Relaxed surfaces of CaPt2Si2 (I4/mmm)

Miller indices refer to the conventional cell with roughly a = 4.2 Å, c = 9.8 Å. A slab's termination, or an adsorbate's site, needn't be the most stable one. Unless it was free, the lattice is the bulk crystal's, which may come from another functional.

A (103) slab (6 Ca, 12 Pt and 12 Si atoms), relaxed in r2SCAN:
30
Lattice="4.2031 0 0 -2.1016 8.0012 0 0 0 29.2536" pbc="T T F"
Si 0 7.077 7.828
Pt 2.1 1.497 7.897
Ca 2.101 4.707 8.114
Si -0.001 2.334 8.441
Pt 2.101 7.806 8.781
Pt -0.001 6.227 10.114
Si -0.001 3.764 10.375
Ca 2.101 1.386 10.8
Si 2.101 6.989 11.083
Pt 2.101 4.546 11.338
Pt 0 2.922 12.714
Si 0 0.474 12.996
Ca 0 6.068 13.344
Si 2.102 3.683 13.667
Pt 2.101 1.257 13.986
Pt 2.102 7.564 15.268
Si 2.102 5.138 15.587
Ca 0 2.754 15.91
Si 2.102 0.346 16.258
Pt 0 5.899 16.54
Pt 2.102 4.275 17.916
Si 2.102 1.832 18.17
Ca 2.102 7.435 18.454
Si 0.001 5.057 18.878
Pt 0.001 2.594 19.14
Pt 2.102 1.015 20.472
Si 0.001 6.487 20.813
Ca 2.102 4.115 21.139
Si 0 1.744 21.426
Pt 2.103 7.324 21.357

A (101) slab (8 Ca, 16 Pt and 16 Si atoms), relaxed in r2SCAN:
40
Lattice="4.2031 0 0 0 10.7119 0 0 0 30.4842" pbc="T T F"
Ca 0 0.371 7.717
Pt 2.102 2.45 8.743
Si 0 3.513 8.766
Pt 0 8 8.766
Si 2.102 8.998 8.852
Si 0 5.778 9.753
Si 2.102 0.413 9.979
Pt 2.102 6.896 10.325
Pt 0 1.586 10.485
Ca 2.102 3.877 11.339
Ca 0 9.238 11.398
Pt 0 6.168 12.182
Pt 2.102 0.838 12.366
Si 2.102 7.334 12.732
Si 0 2.007 12.886
Si 2.102 9.505 13.887
Si 0 4.187 13.987
Pt 2.102 5.335 13.992
Pt 0 10.685 14.124
Ca 0 7.386 15.182
Ca 2.102 2.085 15.302
Pt 2.102 9.498 16.36
Pt 0 4.136 16.493
Si 2.102 5.284 16.498
Si 0 10.678 16.597
Si 2.102 7.464 17.598
Si 0 2.137 17.752
Pt 0 8.633 18.118
Pt 2.102 3.303 18.303
Ca 2.102 0.233 19.087
Ca 0 5.594 19.146
Pt 2.102 7.885 19.999
Pt 0 2.575 20.16
Si 0 9.058 20.506
Si 2.102 3.693 20.731
Si 0 0.473 21.632
Pt 2.102 1.471 21.718
Si 2.102 5.958 21.718
Pt 0 7.021 21.742
Ca 2.102 9.1 22.767

A (100) slab (6 Ca, 12 Pt and 12 Si atoms), relaxed in r2SCAN:
30
Lattice="4.2031 0 0 0 9.8529 0 0 0 25.5278" pbc="T T F"
Si 0 3.595 7.382
Si 0 6.258 7.382
Ca 0 0 7.488
Pt 2.102 2.583 7.721
Pt 2.102 7.27 7.721
Si 2.102 1.185 9.645
Pt 0 2.461 9.642
Ca 2.102 4.926 9.565
Pt 0 7.392 9.642
Si 2.102 8.668 9.645
Ca 0 0 11.735
Pt 2.102 2.448 11.725
Si 0 3.732 11.707
Si 0 6.121 11.707
Pt 2.102 7.405 11.725
Si 2.102 1.195 13.821
Pt 0 2.479 13.803
Ca 2.102 4.926 13.793
Pt 0 7.374 13.803
Si 2.102 8.658 13.821
Pt 2.102 2.465 15.886
Si 0 3.741 15.883
Si 0 6.112 15.883
Pt 2.102 7.388 15.886
Ca 0 0 15.963
Pt 0 2.343 17.807
Pt 0 7.509 17.807
Ca 2.102 4.926 18.04
Si 2.102 1.331 18.146
Si 2.102 8.522 18.146

A (102) slab (14 Ca, 28 Pt and 28 Si atoms), relaxed in r2SCAN:
70
Lattice="8.4062 0 0 0 12.9516 0 0 0 26.2113" pbc="T T F"
Ca 0 0.134 7.767
Pt 4.202 9.751 7.867
Pt 8.401 9.829 7.868
Si 2.128 10.732 8.212
Si 6.272 10.735 8.215
Si 4.201 7.411 8.305
Si 8.402 7.435 8.297
Ca 2.104 5.082 9.094
Ca 6.301 5.082 9.098
Pt 2.084 8.303 9.067
Pt 6.315 8.299 9.082
Pt 2.093 1.859 9.444
Pt 6.312 1.859 9.439
Si 4.203 2.831 9.843
Si 8.404 2.824 9.829
Si 2.145 12.437 9.9
Si 6.258 12.438 9.901
Pt 8.403 0.396 10.749
Pt 4.204 6.996 10.691
Pt 8.405 6.978 10.696
Ca 4.203 10.224 10.721
Ca 8.405 10.214 10.733
Pt 4.203 0.471 10.755
Si -0.001 4.61 11.464
Si 4.205 4.632 11.461
Si 2.102 7.916 11.483
Si 6.304 7.901 11.497
Pt 2.094 5.573 12.218
Pt 6.314 5.56 12.248
Ca 2.087 2.399 12.341
Ca 6.318 2.396 12.342
Pt 2.107 12.116 12.346
Pt 6.298 12.113 12.346
Si 2.103 9.748 13.026
Si 6.303 9.747 13.038
Si 4.204 0.132 13.173
Si 8.405 0.131 13.185
Ca 0.014 7.48 13.87
Ca 4.189 7.484 13.869
Pt 4.209 10.718 13.865
Pt 8.401 10.715 13.865
Pt 0.008 4.306 13.993
Pt 4.194 4.319 13.963
Si 0 1.963 14.728
Si 4.204 1.978 14.715
Si 2.102 5.27 14.747
Si 6.303 5.248 14.751
Pt 2.103 2.902 15.515
Pt 6.304 2.883 15.521
Pt 6.305 9.408 15.456
Pt 2.105 9.483 15.462
Ca 2.103 12.617 15.478
Ca 6.305 12.607 15.491
Si 4.25 10.392 16.31
Si 8.363 10.394 16.311
Si 6.305 7.048 16.369
Si 2.103 7.055 16.383
Pt 0.009 8.02 16.767
Pt 4.196 8.02 16.772
Pt 0.017 1.576 17.145
Pt 4.193 1.58 17.129
Ca 4.207 4.797 17.113
Ca 8.404 4.798 17.118
Si 2.106 2.444 17.914
Si 6.307 2.468 17.906
Si 4.236 12.096 17.996
Si 8.38 12.099 18
Pt 2.107 0.05 18.344
Pt 6.306 0.128 18.344
Ca 2.102 9.746 18.444

A (112) slab (6 Ca, 12 Pt and 12 Si atoms), relaxed in r2SCAN:
30
Lattice="5.7535 0 0 0 5.9441 0 0 0 28.9916" pbc="T T F"
Si 3.107 0 7.594
Ca 4.208 2.972 8.06
Pt 1.362 1.415 8.324
Pt 1.362 4.529 8.324
Si 5.196 0 8.77
Si 1.57 2.972 10.081
Ca 2.623 0 10.731
Pt 5.475 1.503 10.738
Pt 5.475 4.441 10.738
Si 3.631 2.972 11.33
Si 0.078 0 12.627
Pt 3.988 1.484 13.238
Ca 1.123 2.972 13.229
Pt 3.988 4.46 13.238
Si 2.148 0 13.851
Si 4.366 2.972 15.14
Ca 5.391 0 15.763
Pt 2.526 1.488 15.754
Pt 2.526 4.457 15.754
Si 0.682 2.972 16.364
Si 2.883 0 17.662
Pt 1.039 1.469 18.253
Ca 3.89 2.972 18.261
Pt 1.039 4.475 18.253
Si 4.943 0 18.911
Si 1.318 2.972 20.222
Pt 5.151 1.557 20.667
Pt 5.151 4.387 20.667
Ca 2.306 0 20.932
Si 3.406 2.972 21.397
